Relaxed structures: In0.3125Ga0.6875As0.4375P0.5625/In0.125Al0.875As on Al0.9375Ga0.0625As(001)

Each layer is strained to the substrate's lattice, and an alloy is one quasirandom cell.

Bulk In0.3125Ga0.6875As0.4375P0.5625, strained in its (001) plane (7 As, 11 Ga, 5 In and 9 P atoms), relaxed in r2SCAN+rVV10:
32
Lattice="8.0115 0 0 0 8.0115 0 0 0 11.3457" pbc="T T T"
In 0.024 0.009 0.585
Ga 8.006 3.995 0.614
Ga 3.982 7.97 0.632
Ga 4.014 4.035 0.656
P 1.979 4.022 1.902
P 6.038 3.935 1.99
P 2.088 7.99 2.009
As 5.931 0.076 2.109
In 2 2.035 3.444
Ga 6.018 2.086 3.502
In 1.95 5.972 3.498
In 6.067 5.934 3.562
As 7.948 2.008 5.04
As 4.078 2.121 4.971
As 3.982 5.908 5.064
P 0.028 6.008 5.138
In 3.975 0.03 6.5
Ga 0.039 4.039 6.456
Ga 3.96 3.992 6.501
Ga 0.03 7.979 6.468
P 1.998 4.001 7.833
As 6.006 4.018 7.841
P 1.896 8.01 7.94
As 6.112 7.999 7.958
Ga 1.948 2.04 9.189
Ga 1.996 5.965 9.233
Ga 6.058 2.041 9.265
Ga 6.007 5.969 9.309
P 0.016 2.118 10.547
As 3.986 2.004 10.596
P 0.002 5.893 10.563
P 4 5.995 10.618

A superlattice of the two layers (20 Al, 35 As, 15 Ga, 13 In and 13 P atoms), relaxed in r2SCAN:
96
Lattice="8.0115 0 0 0 8.0115 0 0 0 34.3189" pbc="T T T"
Ga 8.007 4.001 0.637
In 0.022 7.999 0.621
Ga 4.011 4.009 0.737
Ga 3.975 7.994 0.675
P 1.964 4.037 1.947
P 6.05 3.928 2.026
P 2.083 7.98 2.046
As 5.93 0.088 2.137
In 1.985 2.034 3.465
Ga 6.028 2.089 3.534
In 1.953 5.975 3.541
In 6.063 5.939 3.576
As 4.073 2.128 4.979
As 7.948 2.006 5.063
As 3.99 5.909 5.088
P 0.02 6.01 5.151
In 3.975 0.039 6.504
Ga 0.037 4.042 6.462
Ga 3.959 3.991 6.513
Ga 0.026 7.976 6.474
P 1.992 4.003 7.83
As 6.008 4.016 7.841
P 1.89 8.009 7.933
As 6.113 7.999 7.955
Ga 1.939 2.038 9.173
Ga 1.988 5.968 9.219
Ga 6.065 2.039 9.253
Ga 6.011 5.969 9.297
P 0.016 2.119 10.539
As 3.984 1.996 10.551
P 0.003 5.891 10.559
P 3.995 6 10.579
In 0.022 0.011 11.917
Ga 4.006 4.03 11.925
Ga 3.975 7.969 11.933
Ga 8.006 3.991 11.957
P 2.016 4.006 13.204
P 5.987 3.936 13.279
P 2.098 7.999 13.321
As 5.913 0.075 13.408
In 2.054 2.037 14.767
Ga 5.958 2.092 14.777
In 6.007 5.928 14.847
In 2.004 5.963 14.775
As 7.922 2.118 16.222
P 0.031 5.9 16.311
As 4.096 2.037 16.375
As 3.973 5.993 16.44
Al 0.014 4.04 17.723
In 0.005 7.993 17.703
Al 4.006 0.013 17.764
Al 3.997 4.008 17.815
As 6.035 4.115 19.137
As 1.981 3.99 19.211
As 5.929 7.915 19.213
As 2.085 0.022 19.265
Al 2.014 6.001 20.636
Al 2.005 2.017 20.666
In 6.014 2.028 20.664
Al 6.005 5.996 20.672
As 0.012 6.011 22.067
As 4 5.998 22.078
As 0.101 2.003 22.169
As 3.912 2.01 22.166
Al 0.019 4.027 23.519
Al 3.994 4.022 23.512
Al 0.017 7.992 23.519
Al 3.994 7.993 23.514
As 2.018 4.017 24.926
As 6.001 4.007 24.901
As 2.005 8.002 24.939
As 6.011 8.01 24.915
Al 2.019 2.011 26.326
Al 5.998 2.01 26.325
Al 2.017 6.001 26.323
Al 5.996 6.001 26.321
As 0.005 2.09 27.701
As 0.011 5.917 27.677
As 3.995 6.021 27.739
As 4.006 1.988 27.766
Al 3.994 4.02 29.136
Al 0.024 4.019 29.183
In 0.031 7.996 29.215
Al 3.985 7.993 29.189
As 5.991 4.103 30.512
As 2.037 4.013 30.605
As 5.902 7.909 30.652
As 2.12 8.004 30.762
In 5.954 2.042 32.076
Al 2.054 2.051 32.078
Al 2.047 5.958 32.11
Al 5.968 5.961 32.078
As 7.995 5.9 33.424
As 0.096 2.099 33.476
As 4.027 5.972 33.579
As 3.907 2.024 33.65
